Relaxed surfaces of LuSc2S6Ag3 (P31m)

Miller indices refer to the conventional cell with roughly a = 6.7 Å, c = 6.7 Å. A slab's termination, or an adsorbate's site, needn't be the most stable one. Unless it was free, the lattice is the bulk crystal's, which may come from another functional.

A (2-1-11) slab (12 Ag, 4 Lu, 24 S and 8 Sc atoms), relaxed in r2SCAN with the first 18 atoms held:
48
Lattice="9.4565 0 0 2.498 9.1206 0 0 0 27.1323" pbc="T T F"
S 7.301 0.826 12.327
S 2.725 6.823 12.327
S 4.981 3.8 12.408
Lu 9.61 7.332 12.738
Sc 4.828 1.279 12.76
Sc 2.509 4.319 12.76
S 2.237 1.707 13.007
S 9.374 4.65 13.127
Ag 6.837 5.216 13.101
S 6.961 7.813 13.127
Ag 9.156 1.799 13.566
Ag 4.154 8.355 13.566
S 5.045 1.378 15.3
S 2.662 4.502 15.3
S 9.799 7.476 15.381
Lu 2.473 1.887 15.711
Sc 9.646 4.954 15.733
Sc 7.326 7.994 15.733
S 11.938 9.107 9.076
S 7.324 3.043 9.188
S 4.868 6.265 9.198
Ag 4.907 9.043 9.732
Ag 0.646 2.28 9.75
Sc 7.123 0.646 9.893
Lu 4.897 3.733 9.873
Sc 2.495 6.702 9.895
S 4.567 1.053 10.095
S 2.224 4.128 10.091
S 9.339 7.125 10.053
Ag 8.575 4.62 10.604
Ag 6.774 6.977 10.587
S 6.997 5.346 15.89
S 9.262 2.317 16
S 4.659 8.313 16.03
Ag 6.595 2.7 16.698
Ag 3.992 5.766 16.904
Ag 11.41 8.324 16.984
S 9.807 5.001 18.257
S 7.415 8.157 18.297
S 2.612 1.99 18.378
Sc 9.506 2.493 18.44
Lu 7.234 5.495 18.431
Sc 4.832 8.522 18.49
Ag 6.915 0.395 18.707
Ag 4.486 3.549 18.71
S 9.438 0.043 19.23
S 7.045 2.951 19.201
S 4.769 6.082 19.234

A (10-10) slab (6 Ag, 2 Lu, 12 S and 4 Sc atoms), relaxed in r2SCAN with the first 8 atoms held:
24
Lattice="6.6233 0 0 0 6.7496 0 0 0 24.9547" pbc="T T F"
Ag 2.38 3.743 11.222
Sc 0 0.015 11.521
S 2.177 1.342 11.574
S 4.46 5.257 11.599
Sc 3.312 0.015 13.433
S 5.489 1.342 13.381
S 1.149 5.257 13.356
Ag 5.692 3.743 13.732
S 4.529 5.399 7.544
S 1.952 1.326 7.583
Ag 3.065 3.44 7.862
Sc 6.595 6.744 8.032
Ag 5.416 3.894 9.441
Lu 3.27 0.029 9.492
S 1.073 5.232 9.598
S 5.517 1.435 9.673
S 2.205 1.435 15.281
S 4.385 5.232 15.356
Lu 6.582 0.029 15.462
Ag 2.104 3.894 15.514
Sc 3.284 6.744 16.923
Ag 6.376 3.44 17.093
S 5.264 1.326 17.372
S 1.217 5.399 17.41

A (2-1-11) slab (12 Ag, 4 Lu, 24 S and 8 Sc atoms), relaxed in r2SCAN with the first 24 atoms held:
48
Lattice="9.4565 0 0 2.498 9.1206 0 0 0 25.3987" pbc="T T F"
S 7.364 3.148 10.593
S 4.981 6.271 10.593
S 0.164 0.125 10.675
Sc 7.148 0.643 11.027
Lu 4.792 3.656 11.004
Sc 2.509 6.724 11.027
S 9.374 7.152 11.273
S 4.557 0.974 11.394
Ag 2.019 1.54 11.367
S 2.143 4.137 11.394
Ag 8.793 4.68 11.833
Ag 6.837 7.245 11.833
S 7.301 0.826 13.566
S 4.981 3.8 13.648
S 2.725 6.823 13.566
Sc 4.828 1.279 14
Sc 2.509 4.319 14
Lu 9.61 7.332 13.978
S 2.237 1.707 14.246
Ag 6.837 5.216 14.34
S 9.374 4.65 14.367
S 6.961 7.813 14.367
Ag 9.156 1.799 14.806
Ag 4.154 8.355 14.806
S 9.469 2.467 7.354
S 4.881 8.481 7.354
S 7.206 5.497 7.579
Sc 7.228 3.083 8.117
Sc 4.882 6.157 8.117
Lu 11.931 9.103 8.109
Ag 3.87 1.067 8.183
Ag 2.052 3.451 8.183
Ag 9.084 6.93 8.223
S 4.562 3.481 8.334
S 6.77 0.437 8.466
S 2.21 6.415 8.466
S 5.006 1.322 16.647
S 2.597 4.479 16.647
Ag 6.904 2.877 16.736
Ag 4.599 5.899 16.736
S 9.728 7.422 16.726
Lu 2.422 1.848 16.788
Sc 9.493 4.859 16.787
Sc 7.194 7.872 16.787
Ag 11.664 8.899 16.985
S 7.048 5.377 17.335
S 9.355 2.356 17.443
S 4.743 8.401 17.443

A (2-1-12) slab (15 Ag, 5 Lu, 30 S and 10 Sc atoms), relaxed in r2SCAN with the first 16 atoms held:
60
Lattice="9.4565 0 0 0 11.4719 0 0 0 25.6673" pbc="T T F"
S 4.251 3.771 10.891
S 4.251 7.7 10.891
S 4.187 0 10.956
Ag 6.184 0 12.347
Ag 5.821 4.123 12.717
Ag 5.821 7.349 12.717
S 7.859 5.736 12.803
S 7.765 1.989 12.899
S 7.765 9.483 12.899
Lu 0.153 0 13.1
Sc 0.189 3.824 13.135
Sc 0.189 7.648 13.135
S 1.931 1.964 13.255
S 1.867 5.736 13.32
S 1.931 9.507 13.255
Ag 3.865 5.736 14.711
S 3.14 1.946 8.023
S 3.182 5.736 7.966
S 3.14 9.526 8.023
Ag 1.555 0 8.192
S 6.64 1.991 8.21
Ag 1.508 3.867 8.213
Ag 1.508 7.604 8.213
S 6.64 9.481 8.21
S 6.557 5.736 8.336
Lu 4.993 0 8.53
Sc 4.985 3.833 8.538
Sc 4.985 7.639 8.538
Ag 8.194 5.736 10.124
S 0.661 0 10.491
Ag 7.305 2.061 10.499
S 0.589 3.768 10.52
S 0.589 7.704 10.52
Ag 7.305 9.41 10.499
Sc 2.439 1.894 10.705
Lu 2.449 5.736 10.702
Sc 2.439 9.578 10.705
S 5.469 0 15.082
S 5.451 3.737 15.162
S 5.451 7.734 15.162
Ag 3.359 1.832 15.257
Ag 3.359 9.639 15.257
Lu 7.326 5.736 15.546
Sc 7.296 1.888 15.59
S 9.049 3.756 15.612
S 9.049 7.716 15.612
Sc 7.296 9.584 15.59
S 8.993 0 15.685
Ag 1.719 3.861 16.767
Ag 1.719 7.611 16.767
Ag 1.653 0 16.897
Lu 4.948 0 17.602
Sc 4.923 3.854 17.575
S 3.165 5.736 17.596
Sc 4.923 7.618 17.575
S 3.102 1.944 17.807
S 3.102 9.528 17.807
S 6.613 1.987 17.97
S 6.544 5.736 18.023
S 6.613 9.485 17.97

A (11-20) slab (12 Ag, 4 Lu, 24 S and 8 Sc atoms), relaxed in r2SCAN with the first 17 atoms held:
48
Lattice="6.7496 0 0 0 11.4719 0 0 0 27.7729" pbc="T T F"
Ag 3.743 1.613 11.45
Ag 3.743 9.859 11.45
Lu 6.714 0 12.381
Sc 0.015 3.824 12.381
Sc 0.015 7.648 12.381
S 5.257 5.736 13.396
S 5.257 1.989 13.53
S 5.257 9.483 13.53
Ag 3.743 0 14.243
S 1.342 0 14.649
S 1.342 3.771 14.558
S 1.342 7.7 14.558
Ag 3.743 4.123 14.761
Ag 3.743 7.349 14.761
Sc 0.015 1.912 15.693
Lu 6.714 5.736 15.693
Sc 0.015 9.56 15.693
S 1.134 0 7.711
S 1.249 3.75 7.686
S 1.249 7.722 7.686
Ag 3.12 0 9.007
Sc 0.242 1.929 9.014
Lu 0.25 5.736 9.028
Sc 0.242 9.543 9.014
Ag 3.128 3.673 9.154
Ag 3.128 7.799 9.154
S 5.335 0 9.941
S 5.366 3.775 10.012
S 5.366 7.697 10.012
S 1.364 1.959 11.217
Ag 3.877 5.736 11.216
S 1.364 9.513 11.217
S 1.41 5.736 11.309
S 5.209 0 16.553
S 5.216 3.763 16.695
S 5.216 7.709 16.695
S 1.269 1.963 17.863
S 1.28 5.736 17.934
S 1.269 9.509 17.863
Ag 3.529 2.056 18.655
Ag 3.529 9.416 18.655
Ag 3.495 5.736 18.809
Lu 6.388 0 18.855
Sc 6.407 3.833 18.892
Sc 6.407 7.639 18.892
S 5.379 1.986 20.176
S 5.441 5.736 20.169
S 5.379 9.486 20.176
